Relaxed surfaces of ScLaO3 (R-3c)

Miller indices refer to the conventional cell with roughly a = 5.8 Å, c = 13.6 Å. A slab's termination, or an adsorbate's site, needn't be the most stable one. Unless it was free, the lattice is the bulk crystal's, which may come from another functional.

A (10-14) slab (8 La, 24 O and 8 Sc atoms), relaxed in r2SCAN+rVV10 with the first 16 atoms held:
40
Lattice="5.7516 0 0 0 8.0777 0 0 0 26.4751" pbc="T T F"
O 0.513 1.906 11.82
La 2.876 1.906 11.82
Sc 0 3.926 11.82
La 2.876 5.945 11.82
O 5.238 5.945 11.82
Sc 0 7.965 11.82
O 4.057 0.224 12.985
O 1.694 4.263 12.985
O 4.57 3.532 13.491
O 1.181 7.571 13.491
La 0 1.85 14.655
O 2.363 1.85 14.655
Sc 2.876 3.869 14.655
La 0 5.889 14.655
O 3.389 5.889 14.655
Sc 2.876 7.908 14.655
O 4.854 3.833 8.09
O 0.897 7.872 8.09
Sc 3.08 3.932 9.015
Sc 2.672 7.97 9.015
La 0.095 1.971 9.051
O 2.502 1.962 9.063
O 3.25 6.001 9.063
La 5.656 6.009 9.051
O 4.559 0.227 10.089
O 1.192 4.266 10.089
O 4.006 3.67 10.746
O 1.746 7.709 10.746
O 4.622 0.086 15.729
O 1.13 4.125 15.729
O 4.068 3.529 16.386
O 1.683 7.568 16.386
O 0.374 1.794 17.412
La 2.78 1.786 17.424
La 2.971 5.824 17.424
O 5.378 5.833 17.412
Sc 0.204 3.863 17.46
Sc 5.548 7.902 17.46
O 1.978 3.962 18.385
O 3.773 8.001 18.385

A (11-20) slab (8 La, 24 O and 8 Sc atoms), relaxed in r2SCAN+rVV10 with the first 16 atoms held:
40
Lattice="5.6716 0 0 -0.161 8.0761 0 0 0 26.63" pbc="T T F"
O -0.04 2.019 11.364
Sc 0 0 11.877
La 2.796 2.019 11.877
Sc -0.081 4.038 11.877
La 2.715 6.057 11.877
O -0.121 6.057 12.39
O 3.994 0.36 13.058
O 1.598 3.678 13.058
O 1.158 0.36 13.572
O 4.433 3.678 13.572
O 2.715 6.057 14.24
Sc 2.836 0 14.753
La -0.04 2.019 14.753
Sc 2.755 4.038 14.753
La -0.121 6.057 14.753
O 2.796 2.019 15.266
O 0.86 0.084 8.115
O 4.731 3.954 8.115
O 2.715 6.057 8.62
La -0.121 6.057 8.897
La -0.04 2.019 9.048
Sc 2.934 4.096 9.049
Sc 2.496 8.018 9.049
O 2.796 2.019 9.292
O 1.088 4.368 10.152
O 4.342 7.746 10.152
O 3.828 4.276 10.82
O 1.602 7.839 10.82
O 0.992 4.276 15.81
O 4.438 7.839 15.81
O 3.924 4.368 16.478
O 1.506 7.746 16.478
O -0.04 2.019 17.338
La 2.796 2.019 17.582
Sc 0.098 4.096 17.581
Sc 5.332 8.018 17.581
La 2.715 6.057 17.733
O -0.121 6.057 18.01
O 3.696 0.084 18.515
O 1.895 3.954 18.515

A (02-27) slab (28 La, 84 O and 28 Sc atoms), relaxed in r2SCAN+rVV10 with the first 52 atoms held:
140
Lattice="5.7516 0 0 0 29.6407 0 0 0 26.4573" pbc="T T F"
Sc 2.876 7.008 11.297
Sc 0 21.828 11.297
O 1.694 8.721 11.408
O 4.57 23.541 11.408
La 0 0.962 11.683
O 2.363 0.962 11.683
La 2.876 15.782 11.683
O 5.238 15.782 11.683
O 4.57 8.024 11.959
O 1.694 22.844 11.959
Sc 0 9.736 12.07
Sc 2.876 24.557 12.07
O 1.181 11.449 12.18
O 4.057 26.27 12.18
O 0.513 3.691 12.456
La 2.876 3.691 12.456
La 0 18.511 12.456
O 3.389 18.511 12.456
O 4.057 10.752 12.732
O 1.181 25.573 12.732
Sc 2.876 12.465 12.842
Sc 0 27.285 12.842
O 1.694 14.178 12.953
O 4.57 28.998 12.953
La 0 6.419 13.229
O 2.363 6.419 13.229
La 2.876 21.239 13.229
O 5.238 21.239 13.229
O 4.57 13.481 13.504
O 1.694 28.301 13.504
Sc 2.876 0.373 13.615
Sc 0 15.193 13.615
O 4.057 2.086 13.726
O 1.181 16.906 13.726
O 0.513 9.148 14.001
La 2.876 9.148 14.001
La 0 23.968 14.001
O 3.389 23.968 14.001
O 1.181 1.389 14.277
O 4.057 16.209 14.277
Sc 0 3.102 14.388
Sc 2.876 17.922 14.388
O 4.57 4.814 14.498
O 1.694 19.635 14.498
La 0 11.876 14.774
O 2.363 11.876 14.774
La 2.876 26.696 14.774
O 5.238 26.696 14.774
O 1.694 4.117 15.05
O 4.57 18.938 15.05
Sc 2.876 5.83 15.16
Sc 0 20.651 15.16
O 3.407 2.503 7.871
O 0.803 9.219 8.02
La 5.61 2.355 8.133
O 3.934 24.118 8.234
Sc 5.67 10.934 8.334
O 3.911 11.863 8.314
O 1.121 26.794 8.331
Sc 2.835 25.76 8.391
O 5.391 4.671 8.521
O 2.392 20.031 8.639
La 3.076 4.874 8.839
La 0.201 19.916 8.89
O 1.087 0.505 9.008
Sc 2.959 13.536 9.039
O 1.26 12.119 9.143
Sc 0.022 28.33 9.067
O 4.194 26.902 9.192
O 3.432 7.181 9.273
O 4.401 14.88 9.27
O 0.488 22.253 9.314
La 5.732 7.72 9.426
La 2.864 22.412 9.46
Sc 2.84 1.486 9.612
O 4.195 29.586 9.699
Sc 0.022 16.26 9.814
O 4.742 18.09 9.822
O 1.499 14.795 9.875
La 5.618 25.02 9.907
O 1.733 3.235 9.97
O 5.116 10.095 10.091
La 2.787 10.485 10.14
O 2.211 24.912 10.087
O 4.604 2.588 10.346
Sc 2.952 19.014 10.403
O 1.611 17.471 10.487
Sc 0.074 4.318 10.578
O 1.178 5.993 10.691
O 4.116 20.759 10.685
O 3.388 12.867 10.892
La 0.048 13.203 10.928
O 0.552 27.999 10.935
La 2.951 28.002 11.008
O 4.045 5.234 11.152
O 1.209 20.131 11.153
O 4.085 7.528 15.305
O 1.17 22.424 15.306
La 0.075 29.297 15.449
La 2.923 14.456 15.529
O 3.428 29.3 15.522
O 0.512 14.791 15.565
O 1.24 6.9 15.772
O 4.054 21.665 15.766
Sc 2.95 23.341 15.88
O 4.487 10.188 15.971
Sc 0.076 8.644 16.054
O 1.728 25.07 16.111
La 5.663 17.173 16.317
O 5.087 2.746 16.37
O 2.24 17.563 16.366
La 2.742 2.639 16.55
O 4.609 24.423 16.487
O 1.866 9.569 16.635
Sc 2.898 11.398 16.644
O 4.375 12.863 16.582
Sc 5.715 26.172 16.846
O 1.319 27.713 16.758
La 5.74 5.246 16.997
La 2.856 19.939 17.032
O 3.364 5.405 17.143
O 1.525 12.778 17.187
O 0.556 20.478 17.184
O 1.319 0.756 17.265
O 4.136 15.54 17.314
Sc 0.083 14.123 17.418
O 3.963 27.154 17.449
Sc 2.897 28.969 17.39
La 3.077 7.742 17.567
La 0.201 22.784 17.619
O 5.268 7.627 17.818
O 2.515 22.988 17.936
O 3.997 0.865 18.127
Sc 5.711 1.898 18.066
O 1.035 15.796 18.143
Sc 2.794 16.724 18.124
O 1.058 3.54 18.223
La 2.734 25.304 18.325
O 3.679 18.44 18.437
O 0.531 25.155 18.587

A (12-32) slab (12 La, 36 O and 12 Sc atoms), relaxed in r2SCAN+rVV10 with the first 22 atoms held:
60
Lattice="8.0777 0 0 -3.8692 8.9788 0 0 0 26.5372" pbc="T T F"
La 2.076 4.528 11.452
La 6.115 4.528 11.452
O 3.815 8.86 11.777
O 2.019 1.678 11.874
O 3.758 6.01 12.198
Sc 0 1.842 12.361
Sc 4.039 1.842 12.361
O 0.45 6.653 12.523
O 6.058 2.007 12.847
O 0.394 3.803 12.945
La -1.906 8.135 13.269
La 2.132 8.135 13.269
O 3.702 3.488 13.593
O -1.963 5.285 13.691
O 3.645 0.638 14.015
Sc 0.057 5.449 14.177
Sc 4.095 5.449 14.177
O 0.337 1.282 14.339
O 2.076 5.614 14.663
O 4.489 7.41 14.761
La 2.019 2.763 15.085
La 6.058 2.763 15.085
O -1.756 4.084 7.993
La -2.103 6.511 8.046
O 4.383 1.611 8.463
O -0.506 7.831 8.692
Sc 4.186 3.534 8.801
O 2.062 3.343 8.908
Sc 0.009 3.651 8.866
O -3.426 8.43 8.862
O 4.508 5.509 9.423
La 6.108 0.558 9.53
La 2.322 0.862 9.583
O -0.027 5.147 10.099
O 2.143 7.206 10.167
O -0.539 2.395 10.274
Sc 0.163 7.173 10.534
Sc 4.135 7.21 10.556
O 4.267 3.197 10.775
O 4.327 0.21 11.106
O -1.899 7.174 11.069
O -0.232 7.081 15.432
O 5.994 0.118 15.468
O -0.172 4.094 15.762
Sc 3.933 0.118 16.003
Sc 8.038 0.081 15.981
O 4.634 4.896 16.263
O 1.953 0.085 16.37
O 4.122 2.145 16.438
La 1.773 6.429 16.954
La -2.013 6.733 17.007
O -0.412 1.783 17.114
O 2.033 3.948 17.63
Sc 4.087 3.64 17.671
Sc -0.091 3.757 17.737
O 3.652 7.84 17.675
O 0.732 8.439 17.845
O -0.287 5.68 18.074
La 6.198 0.78 18.492
O 5.852 3.207 18.544

A (01-11) slab (28 La, 84 O and 28 Sc atoms), relaxed in r2SCAN+rVV10 with the first 56 atoms held:
140
Lattice="11.5032 0 0 -2.8758 14.6655 0 0 0 26.5715" pbc="T T F"
O -1.694 11.762 11.306
O 4.057 11.762 11.306
Sc 0 12.974 11.334
Sc 5.752 12.974 11.334
O 1.694 14.186 11.361
O 7.446 14.186 11.361
La 0 4.278 11.724
O 2.363 4.278 11.724
La 5.752 4.278 11.724
O 8.114 4.278 11.724
O -1.181 9.035 12.087
O 4.57 9.035 12.087
Sc 2.876 10.247 12.115
Sc 8.627 10.247 12.115
O 1.181 11.46 12.142
O 6.933 11.46 12.142
O 0.513 1.552 12.505
La 2.876 1.552 12.505
O 6.265 1.552 12.505
La 8.627 1.552 12.505
O 4.057 6.309 12.868
O 9.809 6.309 12.868
Sc 0 7.521 12.895
Sc 5.752 7.521 12.895
O 1.694 8.733 12.923
O 7.446 8.733 12.923
O -0.513 13.491 13.286
La 2.876 13.491 13.286
O 5.238 13.491 13.286
La 8.627 13.491 13.286
O 4.57 3.583 13.649
O 10.322 3.583 13.649
Sc 2.876 4.795 13.676
Sc 8.627 4.795 13.676
O 1.181 6.007 13.704
O 6.933 6.007 13.704
La 0 10.765 14.067
O 3.389 10.765 14.067
La 5.752 10.765 14.067
O 9.141 10.765 14.067
O 4.057 0.857 14.429
O 9.809 0.857 14.429
Sc 0 2.069 14.457
Sc 5.752 2.069 14.457
O 1.694 3.281 14.485
O 7.446 3.281 14.485
O -0.513 8.038 14.847
La 2.876 8.038 14.847
O 5.238 8.038 14.847
La 8.627 8.038 14.847
O 1.694 12.796 15.21
O 7.446 12.796 15.21
Sc 0 14.008 15.238
Sc 5.752 14.008 15.238
O 1.181 0.555 15.265
O 6.933 0.555 15.265
O 9.182 2.833 7.91
La -0.159 3.305 8.188
O 3.725 10.792 8.15
O 0.958 8.261 8.341
O 6.678 8.318 8.314
O -1.958 10.713 8.28
Sc 8.529 9.022 8.414
Sc 2.764 9.112 8.384
O 5.336 0.095 8.681
O 10.992 0.257 8.654
La 8.711 0.765 8.758
O 1.46 5.018 8.76
La 3.148 0.334 8.905
Sc 0.103 6.603 9.092
Sc 5.804 6.598 9.071
O 4.107 7.917 9.146
O 7.465 5.519 9.199
O 9.902 7.829 9.191
O 0.462 12.588 9.33
O 6.297 12.214 9.439
La 2.869 12.467 9.401
La 8.532 12.482 9.38
O 1.409 2.351 9.523
Sc 8.481 3.888 9.618
O 10.358 4.942 9.604
Sc 2.862 3.885 9.815
O 7.135 2.427 9.871
O 4.4 5.173 9.863
La -0.202 9.896 9.965
La 5.634 9.881 9.968
O 8.018 9.602 10.247
O 2.207 9.744 10.199
O 4.049 2.219 10.396
Sc 0.049 0.976 10.542
Sc 5.841 1.054 10.504
O 10.024 2.342 10.497
O 4.654 14.509 10.57
O -1.089 14.556 10.672
O 0.576 6.768 11.002
O 6.177 6.968 10.989
La 8.555 6.98 10.987
La 2.973 7.088 11.016
La 0.076 5.221 15.548
O 3.311 5.34 15.575
La 5.693 5.353 15.59
O 9.196 5.559 15.58
O -1.093 12.434 15.913
Sc 8.675 11.337 16.03
O 4.661 12.464 15.988
O 7.141 9.975 16.073
Sc 2.968 11.267 16.064
O 1.172 10.104 16.182
O 10.872 2.678 16.333
O 5.103 2.605 16.364
La 2.712 2.449 16.619
La 8.472 2.408 16.595
O 1.531 7.148 16.705
O 4.248 9.886 16.703
Sc -0.016 8.43 16.758
O 7.476 7.376 16.97
Sc 5.603 8.435 16.952
O -1.471 9.961 17.034
O 9.147 0.095 17.134
O 0.49 14.396 17.241
La 2.876 14.533 17.182
La 8.528 14.488 17.177
O 1.242 4.406 17.429
O 7.009 4.491 17.377
O 4.591 6.797 17.368
Sc 2.93 5.725 17.493
Sc 8.721 5.713 17.488
La 0.286 11.99 17.664
O -1.418 7.302 17.815
La 5.829 11.553 17.816
O 8.108 12.041 17.919
O 2.479 12.241 17.89
Sc -0.108 3.219 18.181
Sc 5.651 3.282 18.159
O 3.788 3.99 18.239
O 9.597 4.069 18.249
O 0.889 1.531 18.325
O 6.647 1.608 18.372
La 8.465 9.019 18.382
O 6.301 9.485 18.662

A (11-26) slab (12 La, 36 O and 12 Sc atoms), relaxed in r2SCAN+rVV10 with the first 22 atoms held:
60
Lattice="8.0777 0 0 3.9823 9.0813 0 0 0 26.4141" pbc="T T F"
La 2.132 0.962 11.411
La 6.171 0.962 11.411
O 8.528 5.667 11.732
O 2.132 3.206 12.149
O 7.797 8.557 12.149
Sc 4.152 3.694 12.309
Sc 8.191 3.694 12.309
O 6.171 4.181 12.469
O 4.489 7.912 12.469
O 7.854 1.72 12.887
La 6.171 6.426 13.207
La 10.21 6.426 13.207
O 4.546 2.05 13.528
O 3.815 4.94 13.945
O 10.21 8.67 13.945
Sc 0.17 0.076 14.105
Sc 4.208 0.076 14.105
O 2.189 0.564 14.265
O 8.584 4.294 14.265
O 7.854 7.184 14.682
La 2.189 2.809 15.003
La 6.228 2.809 15.003
La 9.881 8.048 8.132
O 6.271 1.405 8.237
O 4.338 3.917 8.372
O 3.469 6.726 8.638
Sc 4.184 1.958 8.741
O 8.624 6.162 8.801
Sc 8.182 1.823 8.857
O 2.09 2.234 8.852
O 8.08 9.043 9.313
La 2.246 4.67 9.491
La 5.974 4.684 9.684
O 0.241 0.336 10.079
O 7.767 3.159 10.222
O 6.115 6.844 10.519
Sc 8.094 7.296 10.508
Sc 4.114 7.351 10.472
O 4.539 2.464 10.65
O 10.158 7.783 10.758
O 3.837 5.34 11.08
O 4.467 7.512 15.334
O 6.223 5.069 15.656
O 7.86 1.306 15.764
Sc 4.19 5.501 15.942
Sc 8.288 5.556 15.906
O 10.267 6.007 15.895
O 4.632 0.612 16.192
O 4.08 3.434 16.335
La 10.407 8.168 16.73
La 6.058 8.181 16.923
O 8.302 3.808 17.101
O 2.232 1.536 17.562
Sc 4.217 1.947 17.558
O 7.757 6.69 17.613
Sc 8.215 1.812 17.674
O 4.835 6.126 17.776
O 3.966 8.935 18.042
O 6.128 2.365 18.177
La 6.501 4.804 18.282

A (02-21) slab (20 La, 60 O and 20 Sc atoms), relaxed in r2SCAN+rVV10 with the first 36 atoms held:
100
Lattice="5.7516 0 0 0 18.6889 0 0 0 27.8944" pbc="T T F"
O 4.57 0.315 11.934
O 1.694 9.659 11.934
Sc 0 8.459 12.109
Sc 2.876 17.804 12.109
O 4.057 7.26 12.284
O 1.181 16.604 12.284
O 0.513 2.509 12.722
La 2.876 2.509 12.722
La 0 11.853 12.722
O 3.389 11.853 12.722
O 1.181 7.102 13.159
O 4.057 16.446 13.159
Sc 2.876 5.902 13.335
Sc 0 15.247 13.335
O 4.57 4.702 13.51
O 1.694 14.047 13.51
La 2.876 9.296 13.947
O 5.238 9.296 13.947
La 0 18.64 13.947
O 2.363 18.64 13.947
O 1.694 4.544 14.385
O 4.57 13.889 14.385
Sc 0 3.345 14.56
Sc 2.876 12.689 14.56
O 4.057 2.145 14.735
O 1.181 11.489 14.735
La 0 6.738 15.173
O 3.389 6.738 15.173
O 0.513 16.083 15.173
La 2.876 16.083 15.173
O 1.181 1.987 15.61
O 4.057 11.331 15.61
Sc 2.876 0.787 15.785
Sc 0 10.132 15.785
O 1.694 8.932 15.961
O 4.57 18.277 15.961
O 3.409 2.967 7.99
La 5.61 3.073 8.113
O 4.763 8.387 8.235
O 1.931 17.648 8.178
O 1.137 5.103 8.425
Sc 5.665 6.7 8.638
Sc 2.972 16.044 8.642
O 4.798 15.253 8.727
La 2.891 0.826 9.104
O 5.262 0.791 9.055
La 5.699 10.253 9.066
O 2.196 9.887 9.239
O 4.187 5.722 9.442
Sc 2.743 4.24 9.545
O 1.631 15.002 9.616
O 4.349 12.204 9.704
Sc 5.689 13.727 9.748
O 1.314 2.803 9.871
La 0.157 17.106 10.037
La 2.977 7.885 10.216
O 3.519 17.012 10.292
O 0.622 7.357 10.358
O 4.272 3.073 10.637
Sc 2.879 11.1 10.745
O 1.303 12.384 10.675
Sc 0.006 1.633 10.949
O 4.547 9.746 11.028
O 1.69 0.435 11.111
O 2.292 4.868 11.549
La 5.7 5.062 11.515
O 5.194 14.259 11.583
La 2.832 14.419 11.574
La 2.832 4.172 16.32
O 5.194 4.332 16.311
O 2.292 13.723 16.345
La 5.7 13.529 16.379
O 1.69 18.157 16.784
O 4.547 8.845 16.867
Sc 0.006 16.959 16.946
Sc 2.879 7.492 17.15
O 1.303 6.208 17.219
O 4.272 15.518 17.257
O 0.622 11.234 17.536
O 3.519 1.579 17.602
La 2.977 10.706 17.679
La 0.157 1.486 17.858
O 1.314 15.788 18.024
Sc 5.689 4.864 18.147
O 4.349 6.387 18.191
O 1.631 3.589 18.278
Sc 2.743 14.352 18.35
O 4.187 12.869 18.453
O 2.196 8.704 18.656
La 5.699 8.338 18.828
La 2.891 17.765 18.79
O 5.262 17.8 18.839
O 4.798 3.338 19.168
Sc 2.972 2.548 19.252
Sc 5.665 11.891 19.256
O 1.137 13.488 19.469
O 1.931 0.943 19.717
O 4.763 10.204 19.659
La 5.61 15.518 19.781
O 3.409 15.624 19.904
